Relaxed surfaces of Ca4Bi2O (I4/mmm)

Miller indices refer to the conventional cell with roughly a = 4.8 Å, c = 16.5 Å. A slab's termination, or an adsorbate's site, needn't be the most stable one. Unless it was free, the lattice is the bulk crystal's, which may come from another functional.

A (001) slab (6 Bi, 12 Ca and 3 O atoms), relaxed in r2SCAN+rVV10 with the first 7 atoms held:
21
Lattice="4.7163 0 0 0 4.7163 0 0 0 36.7943" pbc="T T F"
Ca 2.358 2.358 15.719
Bi 0 0 16.088
Ca 2.358 0 18.397
Ca 0 2.358 18.397
O 2.358 2.358 18.397
Bi 0 0 20.706
Ca 2.358 2.358 21.075
Ca 0 0 7.61
Bi 2.358 2.358 7.798
O 0 0 10.075
Ca 2.358 0 10.144
Ca 0 2.358 10.144
Bi 2.358 2.358 12.485
Ca 0 0 12.883
Ca 0 0 23.912
Bi 2.358 2.358 24.31
O 0 0 26.719
Ca 2.358 0 26.65
Ca 0 2.358 26.65
Bi 2.358 2.358 28.997
Ca 0 0 29.185
